Relaxed structures from a DFT study of these cases:
- In in place of one Ta atom 1.3 Å below the Al-terminated Al3Ta(110) surface
- In in place of one Ta atom 4.0 Å below the Al-terminated Al3Ta(110) surface

They can include metastable forms, forms that only their symmetry keeps from distorting, and reference structures, such as a clean host or a free molecule. Many lattices were held, and may come from another functional. Learned potentials proposed many of the starting structures, and made any amorphous part.

A slab (42 Al, 1 In and 11 Ta atoms), relaxed in rev-vdW-DF2 with the first 18 atoms held:
54
Lattice="8.5481 0 0 -4.2741 8.1571 0 0 0 24.4" pbc="T T F"
Al 2.137 1.359 5.5
Al 6.411 1.359 5.5
Al -2.137 4.079 5.5
Al 2.137 4.079 5.5
Al -2.137 6.798 5.5
Al 2.137 6.798 5.5
Ta 0 0 6.859
Al 4.274 0 6.859
Al 0 2.719 6.859
Ta 4.274 2.719 6.859
Ta 0 5.438 6.859
Al 4.274 5.438 6.859
Al 2.137 1.359 8.219
Al 6.411 1.359 8.219
Al -2.137 4.079 8.219
Al 2.137 4.079 8.219
Al -2.137 6.798 8.219
Al 2.137 6.798 8.219
Ta 4.274 0.004 9.602
Ta 0 2.715 9.602
Al 4.274 2.726 9.583
Al 0 5.438 9.597
Ta 4.274 5.438 9.628
Al 4.274 8.149 9.583
Al 2.137 1.359 10.932
Al 6.411 1.359 10.932
Al 2.147 4.086 10.946
Al 6.401 4.086 10.946
Al -2.148 6.789 10.946
Al 2.147 6.789 10.946
Al 4.274 0.009 12.297
Al 0 2.709 12.297
Ta 4.274 2.738 12.296
Ta 4.274 8.136 12.296
Ta 0 5.437 12.351
Al 4.274 5.437 12.486
Al 2.137 1.359 13.616
Al 6.411 1.359 13.616
Al 2.147 4.059 13.66
Al 6.4 4.06 13.661
Al -2.148 6.815 13.66
Al 2.147 6.815 13.66
Ta 4.274 0.035 14.978
Ta 0 2.681 14.978
Al 4.274 2.851 15.182
Al 0 5.437 15.168
Al 4.274 8.022 15.182
Al 2.137 1.358 16.234
Al 6.411 1.358 16.234
Al -1.969 4.027 16.379
Al 1.969 4.027 16.379
Al -1.97 6.845 16.379
Al 1.971 6.845 16.378
In 4.274 5.433 17.078

A slab (42 Al, 1 In and 11 Ta atoms), relaxed in rev-vdW-DF2 with the first 18 atoms held:
54
Lattice="8.5481 0 0 -4.2741 8.1571 0 0 0 24.4" pbc="T T F"
Al 2.137 1.359 5.5
Al 6.411 1.359 5.5
Al -2.137 4.079 5.5
Al 2.137 4.079 5.5
Al -2.137 6.798 5.5
Al 2.137 6.798 5.5
Ta 0 0 6.859
Al 4.274 0 6.859
Al 0 2.719 6.859
Ta 4.274 2.719 6.859
Ta 0 5.438 6.859
Al 4.274 5.438 6.859
Al 2.137 1.359 8.219
Al 6.411 1.359 8.219
Al -2.137 4.079 8.219
Al 2.137 4.079 8.219
Al -2.137 6.798 8.219
Al 2.137 6.798 8.219
Ta 0 2.707 9.622
Al 4.274 2.72 9.58
Al 0 5.438 9.58
Ta 4.274 5.45 9.622
Al 0 0 9.666
Ta 4.274 0 9.651
Al 2.129 1.384 10.936
Al 6.419 1.384 10.936
Al -2.145 6.773 10.936
Al 2.145 6.773 10.936
Al -2.137 4.078 10.953
Al 2.137 4.079 10.953
Al 4.273 0 12.346
Al 0 2.749 12.327
Ta 4.274 2.688 12.312
Al 4.274 5.408 12.327
Ta 0 5.469 12.312
In 0 0 13.034
Al -2.137 4.078 13.677
Al 2.138 4.079 13.677
Al 2.252 1.437 13.764
Al 6.297 1.437 13.764
Al -2.022 6.72 13.764
Al 2.023 6.72 13.764
Ta 4.274 0 15.048
Ta 0 2.667 15.05
Ta 4.274 5.489 15.05
Al 4.275 2.775 15.299
Al 0.001 5.382 15.298
Al 0 0 15.895
Al -2.136 4.079 16.345
Al 2.137 4.078 16.345
Al 2.197 1.38 16.396
Al 6.352 1.381 16.396
Al -2.078 6.776 16.397
Al 2.078 6.776 16.396
